Relaxed structures: CdHg4SeTe4

In CdHg4SeTe4, every Cd atom was replaced by Mg, Sn or Pb. Each began in the structure of CdHg4SeTe4, and the atoms and the lattice relaxed within its symmetry.

CdHg4SeTe4 (Imm2), relaxed in r2SCAN-L (VASP):
{"group": "Imm2", "cell": {"a": 4.627, "b": 23.131, "c": 6.523}, "sites": [["Cd", "2a", 0, 0, 0.0011], ["Hg", "4d", 0, 0.2022, 0.9636], ["Hg", "4d", 0, 0.4065, 0.9729], ["Se", "2b", 0, 0.5, 0.7178], ["Te", "4d", 0, 0.0968, 0.7288], ["Te", "4d", 0, 0.3039, 0.7218]]}

CdHg4SeTe4 (Imm2), relaxed in HISS+SOC (our DFT code):
{"group": "Imm2", "cell": {"a": 4.547, "b": 22.684, "c": 6.41}, "sites": [["Cd", "2a", 0, 0, 0.9973], ["Hg", "4d", 0, 0.201, 0.0344], ["Hg", "4d", 0, 0.4048, 0.0289], ["Se", "2b", 0, 0.5, 0.2753], ["Te", "4d", 0, 0.0973, 0.2748], ["Te", "4d", 0, 0.3027, 0.2791]]}

CdHg4SeTe4 (Imm2), relaxed in optB88-vdW (SIESTA):
{"group": "Imm2", "cell": {"a": 4.588, "b": 22.908, "c": 6.467}, "sites": [["Cd", "2a", 0, 0, 0.9943], ["Hg", "4d", 0, 0.1998, 0.0356], ["Hg", "4d", 0, 0.4044, 0.0307], ["Se", "2b", 0, 0.5, 0.2754], ["Te", "4d", 0, 0.0963, 0.2741], ["Te", "4d", 0, 0.3021, 0.2782]]}

MgHg4SeTe4 (Imm2), relaxed in r2SCAN (our DFT code):
{"group": "Imm2", "cell": {"a": 4.578, "b": 22.84, "c": 6.436}, "sites": [["Hg", "4d", 0, 0.2001, 0.039], ["Hg", "4d", 0, 0.4059, 0.0283], ["Mg", "2a", 0, 0, 0.9865], ["Se", "2b", 0, 0.5, 0.2892], ["Te", "4d", 0, 0.0942, 0.2702], ["Te", "4d", 0, 0.3031, 0.2782]]}

MgHg4SeTe4 (Imm2), relaxed in PBEsol (our DFT code):
{"group": "Imm2", "cell": {"a": 4.549, "b": 22.617, "c": 6.383}, "sites": [["Hg", "4d", 0, 0.1997, 0.0375], ["Hg", "4d", 0, 0.4054, 0.0292], ["Mg", "2a", 0, 0, 0.9863], ["Se", "2b", 0, 0.5, 0.2862], ["Te", "4d", 0, 0.0945, 0.272], ["Te", "4d", 0, 0.3028, 0.2786]]}

MgHg4SeTe4 (Imm2), relaxed in r2SCAN+rVV10 (our DFT code):
{"group": "Imm2", "cell": {"a": 4.553, "b": 22.695, "c": 6.387}, "sites": [["Hg", "4d", 0, 0.2003, 0.9597], ["Hg", "4d", 0, 0.4058, 0.9723], ["Mg", "2a", 0, 0, 0.0152], ["Se", "2b", 0, 0.5, 0.7112], ["Te", "4d", 0, 0.094, 0.7303], ["Te", "4d", 0, 0.3034, 0.721]]}

MgHg4SeTe4 (Imm2), relaxed in HSE06 (our DFT code):
{"group": "Imm2", "cell": {"a": 4.574, "b": 22.799, "c": 6.433}, "sites": [["Hg", "4d", 0, 0.1998, 0.037], ["Hg", "4d", 0, 0.4057, 0.0289], ["Mg", "2a", 0, 0, 0.9887], ["Se", "2b", 0, 0.5, 0.2876], ["Te", "4d", 0, 0.0945, 0.2714], ["Te", "4d", 0, 0.3028, 0.2781]]}

MgHg4SeTe4 (Imm2), relaxed in HISS+SOC (our DFT code):
{"group": "Imm2", "cell": {"a": 4.535, "b": 22.59, "c": 6.381}, "sites": [["Hg", "4d", 0, 0.1998, 0.0372], ["Hg", "4d", 0, 0.4051, 0.0291], ["Mg", "2a", 0, 0, 0.9872], ["Se", "2b", 0, 0.5, 0.284], ["Te", "4d", 0, 0.095, 0.2727], ["Te", "4d", 0, 0.3026, 0.2789]]}

MgHg4SeTe4 (Imm2), relaxed in optB88-vdW (SIESTA):
{"group": "Imm2", "cell": {"a": 4.568, "b": 22.799, "c": 6.438}, "sites": [["Hg", "4d", 0, 0.1981, 0.0359], ["Hg", "4d", 0, 0.4051, 0.032], ["Mg", "2a", 0, 0, 0.9875], ["Se", "2b", 0, 0.5, 0.2874], ["Te", "4d", 0, 0.0939, 0.2722], ["Te", "4d", 0, 0.3018, 0.2761]]}

SnHg4SeTe4 (Imm2), unstable to distortion according to a learned potential, relaxed in PBEsol (our DFT code):
{"group": "Imm2", "cell": {"a": 4.646, "b": 23.004, "c": 6.563}, "sites": [["Hg", "4d", 0, 0.2008, 0.9615], ["Hg", "4d", 0, 0.3971, 0.9688], ["Se", "2b", 0, 0.5, 0.7679], ["Sn", "2a", 0, 0, 0.0202], ["Te", "4d", 0, 0.1014, 0.7129], ["Te", "4d", 0, 0.3004, 0.7092]]}

SnHg4SeTe4 (Imm2), unstable to distortion according to a learned potential, relaxed in r2SCAN+rVV10 (our DFT code):
{"group": "Imm2", "cell": {"a": 4.643, "b": 22.975, "c": 6.618}, "sites": [["Hg", "4d", 0, 0.1997, 0.9571], ["Hg", "4d", 0, 0.395, 0.9692], ["Se", "2b", 0, 0.5, 0.7746], ["Sn", "2a", 0, 0, 0.0288], ["Te", "4d", 0, 0.0998, 0.7126], ["Te", "4d", 0, 0.2998, 0.7059]]}

SnHg4SeTe4 (Imm2), unstable to distortion according to a learned potential, relaxed in HSE06 (our DFT code):
{"group": "Imm2", "cell": {"a": 4.671, "b": 23.239, "c": 6.64}, "sites": [["Hg", "4d", 0, 0.202, 0.0397], ["Hg", "4d", 0, 0.3974, 0.0294], ["Se", "2b", 0, 0.5, 0.2324], ["Sn", "2a", 0, 0, 0.9809], ["Te", "4d", 0, 0.1025, 0.2868], ["Te", "4d", 0, 0.301, 0.2911]]}

SnHg4SeTe4 (Imm2), unstable to distortion according to a learned potential, relaxed in HISS+SOC (our DFT code):
{"group": "Imm2", "cell": {"a": 4.622, "b": 23.01, "c": 6.595}, "sites": [["Hg", "4d", 0, 0.2021, 0.9601], ["Hg", "4d", 0, 0.3968, 0.9705], ["Se", "2b", 0, 0.5, 0.7716], ["Sn", "2a", 0, 0, 0.0209], ["Te", "4d", 0, 0.1031, 0.7117], ["Te", "4d", 0, 0.3009, 0.708]]}

SnHg4SeTe4 (Imm2), unstable to distortion according to a learned potential, relaxed in optB88-vdW (SIESTA):
{"group": "Imm2", "cell": {"a": 4.685, "b": 23.167, "c": 6.628}, "sites": [["Hg", "4d", 0, 0.2003, 0.0291], ["Hg", "4d", 0, 0.3991, 0.0333], ["Se", "2b", 0, 0.5, 0.2384], ["Sn", "2a", 0, 0, 0.9929], ["Te", "4d", 0, 0.1037, 0.2905], ["Te", "4d", 0, 0.3, 0.2849]]}

PbHg4SeTe4 (Imm2), relaxed in PBEsol (our DFT code):
{"group": "Imm2", "cell": {"a": 4.649, "b": 23.14, "c": 6.584}, "sites": [["Hg", "4d", 0, 0.2034, 0.038], ["Hg", "4d", 0, 0.3973, 0.0296], ["Pb", "2a", 0, 0, 0.9863], ["Se", "2b", 0, 0.5, 0.2242], ["Te", "4d", 0, 0.1047, 0.2888], ["Te", "4d", 0, 0.3013, 0.2919]]}

PbHg4SeTe4 (Imm2), relaxed in r2SCAN+rVV10 (our DFT code):
{"group": "Imm2", "cell": {"a": 4.654, "b": 23.19, "c": 6.614}, "sites": [["Hg", "4d", 0, 0.2045, 0.0416], ["Hg", "4d", 0, 0.3969, 0.0277], ["Pb", "2a", 0, 0, 0.9827], ["Se", "2b", 0, 0.5, 0.2211], ["Te", "4d", 0, 0.1046, 0.2874], ["Te", "4d", 0, 0.302, 0.2949]]}

PbHg4SeTe4 (Imm2), relaxed in r2SCAN-L (VASP):
{"group": "Imm2", "cell": {"a": 4.726, "b": 23.565, "c": 6.692}, "sites": [["Hg", "4d", 0, 0.2045, 0.0418], ["Hg", "4d", 0, 0.3976, 0.0271], ["Pb", "2a", 0, 0, 0.9841], ["Se", "2b", 0, 0.5, 0.2266], ["Te", "4d", 0, 0.1041, 0.2857], ["Te", "4d", 0, 0.3022, 0.2936]]}

PbHg4SeTe4 (Imm2), relaxed in HSE06 (our DFT code):
{"group": "Imm2", "cell": {"a": 4.678, "b": 23.364, "c": 6.658}, "sites": [["Hg", "4d", 0, 0.2039, 0.0389], ["Hg", "4d", 0, 0.3976, 0.0284], ["Pb", "2a", 0, 0, 0.9868], ["Se", "2b", 0, 0.5, 0.225], ["Te", "4d", 0, 0.1052, 0.2885], ["Te", "4d", 0, 0.3016, 0.2918]]}

PbHg4SeTe4 (Imm2), relaxed in HISS+SOC (our DFT code):
{"group": "Imm2", "cell": {"a": 4.628, "b": 23.122, "c": 6.605}, "sites": [["Hg", "4d", 0, 0.2037, 0.0383], ["Hg", "4d", 0, 0.3973, 0.0291], ["Pb", "2a", 0, 0, 0.9865], ["Se", "2b", 0, 0.5, 0.2226], ["Te", "4d", 0, 0.1056, 0.2898], ["Te", "4d", 0, 0.3014, 0.2919]]}

PbHg4SeTe4 (Imm2), relaxed in optB88-vdW (SIESTA):
{"group": "Imm2", "cell": {"a": 4.685, "b": 23.298, "c": 6.641}, "sites": [["Hg", "4d", 0, 0.2023, 0.9703], ["Hg", "4d", 0, 0.399, 0.9681], ["Pb", "2a", 0, 0, 0.0029], ["Se", "2b", 0, 0.5, 0.7688], ["Te", "4d", 0, 0.106, 0.7086], ["Te", "4d", 0, 0.3007, 0.7135]]}

PbHg4SeTe4 (Imm2), held on the lattice of CdHg4SeTe4, relaxed in r2SCAN (our DFT code):
{"group": "Imm2", "cell": {"a": 4.593, "b": 22.941, "c": 6.476}, "sites": [["Hg", "4d", 0, 0.2053, 0.0446], ["Hg", "4d", 0, 0.3967, 0.0269], ["Pb", "2a", 0, 0, 0.9804], ["Se", "2b", 0, 0.5, 0.2177], ["Te", "4d", 0, 0.1042, 0.2855], ["Te", "4d", 0, 0.3026, 0.2974]]}

PbHg4SeTe4 (Imm2), held on the lattice of CdHg4SeTe4, relaxed in PBEsol (our DFT code):
{"group": "Imm2", "cell": {"a": 4.552, "b": 22.719, "c": 6.415}, "sites": [["Hg", "4d", 0, 0.2049, 0.0424], ["Hg", "4d", 0, 0.397, 0.028], ["Pb", "2a", 0, 0, 0.9829], ["Se", "2b", 0, 0.5, 0.2191], ["Te", "4d", 0, 0.1043, 0.286], ["Te", "4d", 0, 0.3023, 0.2961]]}

PbHg4SeTe4 (Imm2), held on the lattice of CdHg4SeTe4, relaxed in r2SCAN+rVV10 (our DFT code):
{"group": "Imm2", "cell": {"a": 4.564, "b": 22.784, "c": 6.429}, "sites": [["Hg", "4d", 0, 0.2061, 0.9528], ["Hg", "4d", 0, 0.3963, 0.9742], ["Pb", "2a", 0, 0, 0.0224], ["Se", "2b", 0, 0.5, 0.7857], ["Te", "4d", 0, 0.1041, 0.7157], ["Te", "4d", 0, 0.3031, 0.6997]]}

PbHg4SeTe4 (Imm2), held on the lattice of CdHg4SeTe4, relaxed in HSE06 (our DFT code):
{"group": "Imm2", "cell": {"a": 4.591, "b": 22.907, "c": 6.468}, "sites": [["Hg", "4d", 0, 0.2051, 0.9596], ["Hg", "4d", 0, 0.3977, 0.9725], ["Pb", "2a", 0, 0, 0.0143], ["Se", "2b", 0, 0.5, 0.7777], ["Te", "4d", 0, 0.1051, 0.713], ["Te", "4d", 0, 0.3024, 0.7054]]}

PbHg4SeTe4 (Imm2), held on the lattice of CdHg4SeTe4, relaxed in HISS+SOC (our DFT code):
{"group": "Imm2", "cell": {"a": 4.548, "b": 22.684, "c": 6.409}, "sites": [["Hg", "4d", 0, 0.2045, 0.0392], ["Hg", "4d", 0, 0.3974, 0.0287], ["Pb", "2a", 0, 0, 0.9856], ["Se", "2b", 0, 0.5, 0.2207], ["Te", "4d", 0, 0.1052, 0.2885], ["Te", "4d", 0, 0.3019, 0.294]]}
